Relaxed structures: amorphous Sn50Zn30Zr20 oxide

A learned potential made each cell by melting and quenching, and DFT then relaxed it at 0 K.

A cell of the glass, with its volume free (O61Sn18Zn11Zr7), relaxed in r2SCAN+rVV10:
97
Lattice="10.6502 0 0 0 10.6502 0 0 0 10.6502" pbc="T T T"
O 8.893 0.708 0.069
Sn 5.946 9.789 0.203
Zn 5.535 5.806 0.337
O 10.252 8.664 0.533
O 5.956 1.183 0.595
O 10.41 3.916 0.607
Zn 8.887 5.172 0.714
O 7.322 6.362 0.816
O 2.267 3.048 0.979
O 7.705 8.916 0.982
O 3.033 0.165 1.062
Sn 8.849 2.364 1.17
O 5.232 3.931 1.218
O 2.789 7.905 1.548
Sn 0.765 7.304 1.651
Zr 9.447 10.169 1.704
O 9.631 6.452 2.023
O 10.508 1.67 2.246
O 1.637 5.349 2.157
O 5.489 9.823 2.23
Sn 3.561 3.704 2.331
Sn 7.815 7.389 2.506
Zr 2.01 0.89 2.638
O 7.861 0.993 2.567
O 8.739 3.807 2.603
O 0.617 9.896 2.605
Sn 5.819 1.098 2.69
Zr 0.342 3.819 2.685
O 4.074 1.892 2.942
O 5.706 7.29 2.938
Sn 4.06 8.577 2.962
O 8.919 8.911 3.26
O 1.898 2.895 3.514
O 3.897 4.998 3.749
O 1.015 7.483 3.652
O 3.239 10.14 3.859
Zn 2.2 6.003 4.12
O 7.65 6.157 4.147
O 10.428 4.626 4.499
Sn 5.501 5.932 4.481
Zr 0.174 9.09 4.501
Sn 8.409 4.276 4.624
O 3.731 7.39 4.606
O 1.248 0.568 4.711
Zn 7.957 0.728 4.652
O 6.118 1.15 4.71
O 6.338 4 4.728
Zn 10.468 1.722 5.314
O 8.682 2.439 5.279
O 9.512 10.546 5.285
O 9.484 7.939 5.834
Sn 2.82 0.147 5.919
Sn 5.697 2.614 6.132
O 1.982 5.989 6.114
O 1.528 9.049 6.128
O 3.889 1.801 6.15
Zn 0.742 4.603 6.238
O 5.878 6.809 6.211
Zn 7.916 6.872 6.265
Sn 2.94 7.693 6.478
O 0.793 2.773 6.557
O 8.348 4.969 6.608
O 4.148 9.384 6.561
O 7.122 9.708 6.585
O 4.584 4.154 6.858
Sn 9.062 9.517 6.99
Zn 3.167 3.038 7.634
O 2.159 0.777 7.782
Zn 5.197 5.707 7.796
Zr 5.778 8.916 7.809
O 9.737 0.475 7.928
O 6.712 2.36 8.006
O 3.965 7.24 8.158
O 7.064 7.34 8.309
Sn 0.479 1.965 8.376
Zr 8.102 4.326 8.517
O 9.714 8.524 8.602
O 9.415 2.907 8.73
O 1.61 3.725 8.728
Zn 8.121 1.107 8.893
O 6.09 4.763 9.239
O 7.226 9.717 9.244
O 4.742 10.172 9.224
O 3.937 2.241 9.361
O 2.222 9.104 9.426
O 8.996 5.828 9.463
Zn 0.346 9.641 9.57
Sn 2.957 0.416 9.717
Zr 8.32 7.761 9.832
O 0.947 0.876 10.021
Sn 5.639 2.91 10.107
Sn 3.161 7.508 10.138
O 3.578 5.539 10.417
O 1.195 6.578 10.393
Sn 1.693 4.6 10.496
O 7.625 3.327 10.577
O 5.114 7.908 10.625

A cell of the glass, with its volume free (O65Sn19Zn11Zr8), relaxed in r2SCAN+rVV10:
103
Lattice="10.7503 0 0 0 10.7503 0 0 0 10.7503" pbc="T T T"
Sn 1.469 1.306 0.022
O 0.039 10.506 0.042
O 7.336 10.144 0.106
O 9.375 4.651 0.176
O 6.494 3.305 0.279
O 5.104 8.458 0.43
O 10.73 2.468 0.588
O 7.408 6.459 0.609
Zn 4.169 10.075 0.919
O 1.663 5.036 0.992
Sn 9.022 0.132 1.126
O 0.717 8.182 1.213
Zn 6.923 8.395 1.226
Sn 6.092 5.027 1.275
O 2.465 0.411 1.425
Zn 2.401 6.986 1.424
O 5.262 0.991 1.588
Sn 10.735 4.262 1.569
Zn 3.899 2.387 1.707
O 8.726 9.007 1.998
O 4.389 4.274 2.052
O 3.195 8.876 2.324
O 7.914 1.184 2.478
Sn 1.43 9.831 2.548
O 10.462 0.313 2.563
O 7.556 4.683 2.737
O 5.72 6.613 2.721
Sn 9.968 7.692 2.708
O 6.092 9.29 2.837
O 10.247 5.728 2.903
O 0.458 3.213 3.19
O 2.916 6.533 3.262
Sn 6.167 0.5 3.356
Zn 7.839 2.912 3.377
O 3.188 2.588 3.658
Sn 3.219 4.598 3.668
Zr 4.592 8.229 3.709
O 0.626 8.468 3.838
Sn 7.228 6.209 4.002
O 1.61 0.337 4.098
O 6.064 2.498 4.087
Sn 10.669 1.49 4.223
O 8.716 7.538 4.344
O 4.492 10.585 4.371
Zn 10.666 4.637 4.525
O 9.249 2.889 4.798
Zn 1.778 7.22 4.898
O 7.202 10.717 5.019
Sn 3.115 1.121 5.061
O 1.79 4.977 5.141
O 4.479 4.912 5.184
O 6.078 7.355 5.218
Zn 8.583 9.372 5.292
O 3.458 8.228 5.367
O 9.991 0.081 5.567
O 7.476 4.943 5.622
Sn 5.721 3.52 5.828
O 1.174 2.194 5.916
O 4.527 1.861 6.333
O 10.359 4.771 6.514
O 1.164 7.952 6.628
O 2.283 0.046 6.698
Zr 6.259 0.345 6.749
O 7.109 2.38 6.686
Sn 8.731 3.543 6.694
Zn 3.865 5.721 6.916
O 7.419 9.038 6.987
Sn 1.422 3.892 7.061
Zr 6.808 6.903 7.052
Sn 2.946 8.874 7.221
Zr 0.262 0.422 7.302
O 5.702 5.022 7.438
Zn 0.068 6.644 7.464
O 4.584 10.24 7.478
O 8.718 6.682 7.633
O 9.804 2.104 7.769
O 4.432 7.469 7.763
O 2.188 5.624 7.861
O 3.095 3.313 8.046
O 9.993 9.756 8.305
Zr 3.657 1.289 8.395
O 7.136 0.36 8.539
O 8.252 4.214 8.632
O 1.537 1.18 8.827
O 5.443 2.24 8.775
Sn 8.001 9.382 8.939
O 0.651 3.88 9.058
Zn 6.121 4.024 9.091
O 6.759 7.479 9.061
O 2.123 9.177 9.071
O 0.036 6.678 9.449
Sn 9.608 3.012 9.652
Zr 8.714 6.272 9.725
Sn 4.742 7.254 9.741
Zr 2.499 4.7 9.844
Sn 0.376 8.647 9.884
O 4.361 0.389 10.025
O 4.971 5.283 10.181
O 9.079 8.268 10.201
O 2.878 6.725 10.314
Zr 6.288 1.323 10.405
O 8.489 1.576 10.457
O 2.892 2.773 10.741

A cell of the glass, with its volume free (O61Sn18Zn11Zr7), relaxed in r2SCAN+rVV10:
97
Lattice="10.7496 0 0 0 10.7496 0 0 0 10.7496" pbc="T T T"
O 4.129 5.205 0.014
O 6.711 4.383 0.116
O 9.753 10.038 0.076
Sn 5.951 0.713 0.206
Sn 8.454 8.482 0.467
O 4.51 10.032 0.499
O 2.862 7.896 0.764
O 4.828 2.255 0.929
O 1.373 5.824 0.998
O 9.395 4.481 1.062
O 10.245 7.787 1.18
O 2.148 3.128 1.32
Sn 3.296 6.134 1.541
O 1.734 9.955 1.528
Sn 2.145 1.141 1.576
Zn 10.36 5.918 1.94
Sn 7.625 4.184 1.955
Zn 10.625 9.727 2.039
O 6.523 0.769 2.1
Zr 3.646 9.213 2.155
O 4.797 7.326 2.299
O 7.816 8.78 2.379
O 7.731 6.073 2.528
O 3.719 0.546 2.656
O 9.299 0.501 2.652
O 5.923 3.75 2.96
Zn 1.656 4.032 2.952
O 1.118 1.182 3.302
Zr 5.125 1.914 3.267
O 2.922 5.513 3.385
Zr 6.539 7.319 3.387
Sn 7.53 10.464 3.489
O 8.6 3.311 3.729
O 3.342 3.031 3.837
O 0.105 8.906 3.788
O 5.704 9.395 3.842
O 10.433 5.921 3.907
O 2.943 9.007 4.106
Zr 10.029 1.278 4.325
Zn 9.612 7.606 4.398
O 6.714 1.338 4.502
O 0.648 3.271 4.475
Sn 4.23 4.72 4.734
O 5.799 5.914 4.743
Sn 2.209 1.787 5.012
Sn 9.849 4.451 5.064
O 7.803 7.652 5.055
O 8.818 10.472 5.066
O 3.952 0.787 5.262
Sn 1.265 9.202 5.355
Sn 4.428 9.452 5.486
Sn 7.3 2.97 5.551
O 5.266 3.205 5.596
O 0.798 0.443 5.689
O 8.013 4.897 5.947
O 9.324 2.554 5.992
O 3.332 5.538 6.31
O 10.523 8.153 6.335
O 5.151 7.784 6.41
Sn 6.753 6.508 6.558
Zn 8.781 9.191 6.55
O 2.679 2.822 6.656
O 2.748 8.942 6.651
O 5.639 10.458 6.732
O 0.107 4.839 6.884
Zr 4.7 1.599 7.213
O 6.809 2.301 7.404
Zr 2.048 4.632 7.543
Zn 3.558 7.36 7.586
Zn 10.742 6.807 7.651
O 7.614 7.949 7.7
Zn 9.801 3.154 7.826
O 3.033 0.59 7.921
O 8.204 10.454 7.943
O 6.083 5.433 8.181
Sn 6.391 9.441 8.35
O 1.977 6.48 8.526
Zn 1.565 1.577 8.685
O 10.428 1.638 8.811
O 8.619 4.228 8.758
O 4.754 3.035 8.871
O 4.646 8.483 8.938
O 5.304 0.425 9.05
Sn 6.773 3.555 9.009
O 2.006 3.542 9.204
O 10.14 6.863 9.427
Sn 8.945 0.548 9.54
O 1.666 9.161 9.467
Sn 3.42 10.064 9.475
Zn 5.837 6.101 10.089
O 7.528 1.832 10.18
Zn 8.913 5.505 10.158
O 7.155 9.816 10.318
O 2.633 1.147 10.371
Zr 1.07 7.516 10.374
Sn 3.532 3.242 10.493
O 7.508 6.945 10.515

A cell of the glass, with its volume free (O61Sn18Zn11Zr7), relaxed in r2SCAN+rVV10:
97
Lattice="10.653 0 0 0 10.653 0 0 0 10.653" pbc="T T T"
O 4.796 0.191 0.036
O 9.541 0.902 0.226
Sn 8.829 8.866 0.307
O 4.576 3.159 0.407
Zr 5.325 8.889 0.522
Zn 0.661 0.317 0.626
O 6.834 5.043 0.638
O 8.925 6.855 0.616
O 7.304 9.887 0.992
Sn 3.447 1.296 1.067
O 2.833 4.915 1.192
O 10.555 4.978 1.269
Sn 4.889 5.097 1.266
Sn 7.856 1.179 1.417
O 2.371 9.999 1.365
O 1.367 7.43 1.481
O 10.277 9.436 1.519
O 1.46 1.926 1.622
Sn 8.541 4.988 1.723
O 4.861 7.103 1.72
O 8.591 3.047 2.011
O 6.184 1.458 2.369
Sn 1.462 5.678 2.445
O 5.054 9.472 2.522
Sn 1.157 9.02 2.812
O 3.654 1.631 3.05
O 5.384 4.424 3.031
O 8.928 0.67 3.108
O 8.09 5.534 3.53
Sn 1.726 2.136 3.585
Sn 4.52 7.926 3.668
Zr 5.275 0.484 3.776
O 1.949 4.198 3.772
O 2.517 7.474 3.798
O 8.03 8.211 3.805
Zn 8.705 2.484 3.878
O 0.06 6.049 3.879
O 1.553 0.054 4.014
O 10.516 8.764 4.382
O 10.565 2.595 4.528
Sn 8.751 9.926 4.513
Zr 6.361 4.862 4.631
O 5.471 6.703 4.787
Zr 9.167 6.987 4.846
O 4.05 9.611 4.883
O 6.861 10.587 4.939
Zn 0.395 4.506 4.971
O 7.392 3.027 5.164
O 5.074 1.582 5.489
O 2.202 2.013 5.685
Zn 2.012 7.265 5.652
Sn 2.475 10.469 5.844
O 8.947 0.734 5.971
O 7.944 5.733 6.009
O 4.986 4.281 6.133
Zr 6.964 1.408 6.448
Zr 10.461 1.906 6.547
O 8.811 8.592 6.455
O 0.297 6.944 6.551
O 0.631 0.022 6.801
Sn 3.936 2.562 6.751
O 10.499 4.201 6.791
O 2.242 8.792 6.934
O 3.105 6.389 7.129
O 3.41 0.63 7.537
O 8.502 2.607 7.599
Sn 8.582 4.726 7.579
Zn 1.396 5.427 7.561
O 5.655 7.43 7.578
Sn 4.835 5.521 7.712
Zr 0.12 8.732 7.782
O 6.567 10.339 7.782
O 3.125 3.887 7.948
Sn 7.375 8.516 7.914
O 5.575 2.202 7.995
Zn 3.778 8.169 7.951
O 6.654 4.774 8.437
O 0.251 2.027 8.532
O 8.844 6.517 8.551
Zn 1.787 0.77 8.701
Zn 5.061 0.447 8.795
O 9.062 9.205 8.996
O 0.743 7.44 9.291
O 1.195 4.806 9.391
Sn 9.218 2.297 9.54
O 1.026 9.886 9.467
Zn 6.039 3.235 9.666
O 9.146 4.289 9.662
O 4.385 5.397 9.739
Zn 7.196 6.185 9.787
O 3.898 8.422 9.835
O 6.832 8.084 9.939
O 2.642 1.937 9.976
Sn 2.874 3.942 9.984
Sn 10.372 5.944 10.079
O 7.36 2.002 10.239
Zn 2.055 8.496 10.509

A cell of the glass, with its volume free (O65Sn19Zn11Zr8), relaxed in r2SCAN+rVV10:
103
Lattice="10.929 0 0 0 10.929 0 0 0 10.929" pbc="T T T"
Sn 2.582 2.648 0.238
O 10.041 0.625 0.261
O 7.991 7.288 0.295
O 6.575 10.037 0.461
Zn 10.524 5.026 0.699
O 10.053 8.866 0.774
Zr 0.604 10.232 0.759
O 6.146 4.357 1.053
O 4.417 0.277 1.348
O 1.62 1.148 1.408
O 1.164 3.859 1.423
O 2.487 6.517 1.505
O 5.438 7.421 1.701
O 6.953 1.428 1.773
Zn 5.363 2.544 1.824
O 3.501 3.228 2.055
Sn 9.054 7.762 2.143
O 2.148 9.494 2.104
O 10.234 6.164 2.252
O 9.536 3.364 2.353
Sn 3.574 7.971 2.389
Sn 6.31 5.546 2.576
Zr 6.2 10.579 2.551
Sn 0.305 2.313 2.696
Zr 2.507 4.816 2.813
O 7.851 9.316 2.757
Zr 3.081 0.37 2.944
O 9.848 0.758 3.039
Sn 8.208 2.067 3.169
O 7.702 6.67 3.332
O 4.517 5.523 3.381
O 4.506 9.518 3.361
O 4.854 1.287 3.65
O 6.991 3.794 3.634
Zn 9.737 5.045 3.714
O 10.157 8.489 3.789
O 1.605 1.436 3.891
O 0.706 4.135 3.853
O 7.379 0.42 4.19
O 2.794 7.355 4.167
Sn 8.954 10.019 4.403
Zn 0.78 7.658 4.671
O 8.934 2.613 5.001
O 2.962 4.459 4.957
O 3.118 10.889 5.029
Zn 7.237 7.135 5.299
O 8.919 5.444 5.431
O 5.201 7.637 5.383
Zn 1.195 0.268 5.526
Sn 4.368 5.809 5.468
Zr 3.708 9.009 5.521
Zr 4.745 1.2 5.746
Sn 7.55 3.952 5.698
O 10.197 10.823 5.717
Sn 1.16 4.196 5.834
O 6.283 5.435 5.862
O 0.582 6.108 5.893
O 7.99 8.831 5.899
O 1.61 8.882 5.897
O 0.568 2.284 6.165
O 5.444 10.291 6.206
O 6.156 2.562 6.375
Sn 9.613 1.594 6.625
Zn 9.883 6.517 6.878
O 3.413 1.969 6.978
O 7.912 0.616 7.195
O 3.86 5.938 7.395
O 8.501 3.274 7.482
O 3.533 8.974 7.548
Sn 7.049 9.744 7.499
O 1.453 10.926 7.523
O 1.422 3.999 7.769
O 10.599 8.099 7.962
Zr 1.439 9.004 7.98
Zr 1.732 1.868 8.153
Sn 6.891 2.059 8.28
O 8.597 6.44 8.337
O 10.473 1.448 8.388
Sn 4.312 7.51 8.619
O 6.196 8.252 8.562
O 5.788 0.371 8.7
Zn 2.268 5.35 8.667
O 6.41 3.948 8.861
Zn 8.257 4.735 8.988
O 2.359 7.2 9.114
O 8.395 9.455 9.179
Sn 9.433 7.755 9.637
O 2.853 0.987 9.807
O 7.957 1.671 9.913
O 0.967 2.678 9.997
Sn 9.895 2.27 10.081
O 5.236 6.384 10.054
O 1.28 9.366 10.121
O 3.154 4.387 10.174
Sn 4.616 0.133 10.298
Sn 5.132 4.369 10.269
O 4.346 8.981 10.341
O 9.337 4.1 10.431
O 10.828 6.524 10.384
Zn 8.245 10.787 10.627
O 4.779 2.371 10.761
Sn 6.191 8.103 10.808
Zn 1.553 7.314 10.875

A cell of the glass, with its volume free (O61Sn18Zn11Zr7), relaxed in r2SCAN+rVV10:
97
Lattice="10.5757 0 0 0 10.5757 0 0 0 10.5757" pbc="T T T"
Sn 10.301 9.63 0.242
O 5.707 0.161 0.415
Zn 8.17 6.611 0.443
O 3.725 8.678 0.611
O 4.05 6.328 0.732
O 8.594 0.083 0.897
Sn 5.032 4.562 0.997
O 1.262 6.782 1.023
Zn 7.753 2.007 1.101
O 6.561 7.91 1.076
O 1.421 0.388 1.232
Sn 3.54 10.536 1.193
O 0.995 3.288 1.44
O 6.041 2.996 1.63
Sn 9.971 4.475 1.697
Sn 7.111 9.738 1.82
O 3.677 1.624 2.208
Zn 2.279 5.697 2.215
O 8.782 6.179 2.226
Sn 4.793 7.681 2.153
O 10.485 9.081 2.169
O 8.735 3.123 2.443
Zn 10.446 7.256 2.432
O 3.62 4.342 2.459
O 5.688 5.911 2.741
O 5.258 9.599 2.774
O 7.084 1.001 2.974
Zn 2.211 3.018 2.988
O 0.51 5.478 3.085
O 2.742 9.549 3.127
Sn 1.024 0.008 3.18
Sn 5.328 1.934 3.207
O 3.368 6.977 3.494
O 7.563 8.692 3.603
Zn 7.555 6.581 3.732
O 9.816 0.651 3.818
O 1.843 1.576 4.257
Zr 8.713 2.271 4.304
Zr 4.372 5.303 4.415
O 4.966 3.376 4.549
O 2.341 4.262 4.728
O 10.368 3.273 4.831
Zr 2.622 8.412 4.911
Sn 6.381 9.78 4.877
O 0.876 9.592 4.954
O 5.238 0.917 5.069
Sn 0.429 5.176 5.093
O 8.998 5.73 5.171
O 6.243 6.034 5.196
O 1.174 6.995 5.27
O 4.669 8.656 5.341
O 7.898 0.475 5.449
O 7.339 3.123 5.555
Sn 9.747 10.343 5.719
Zr 1.56 2.469 6.051
O 3.9 6.116 6.305
Sn 5.495 2.532 6.375
Sn 7.56 5.052 6.428
O 6.962 8.763 6.509
O 10.079 1.525 6.675
O 1.096 4.453 6.969
O 2.445 8.513 7.021
O 2.064 0.874 7.092
O 3.505 3.062 7.055
Zn 0.722 7.624 7.119
Zr 5.262 7.733 7.121
O 9.894 9.021 7.105
O 5.849 4.233 7.473
O 8.703 4.035 7.827
O 7.089 6.536 7.751
Zr 3.371 4.973 7.91
O 9.871 6.618 7.915
Zr 8.374 8.158 8.141
O 4.536 9.639 8.083
O 5.612 1.606 8.157
Sn 2.569 10.058 8.317
O 8.079 10.52 8.434
Sn 9.292 1.667 8.562
Sn 10.444 4.86 8.663
O 4.142 6.842 8.767
Zn 4.002 2.28 9.043
O 1.789 5.744 9.008
O 6.483 8.479 9.016
Sn 6.166 10.474 9.043
O 0.305 2.946 9.092
Zn 7.096 4.005 9.113
O 0.058 0.491 9.515
O 1.473 8.854 9.578
O 7.893 2.383 9.81
O 4.07 4.032 9.773
O 3.056 0.827 9.866
Zn 5.728 6.995 9.953
O 9.082 8.175 10.119
Sn 2.541 7.235 10.175
O 9.503 5.118 10.452
O 6.599 5.318 10.467
Zn 1.154 1.956 10.558
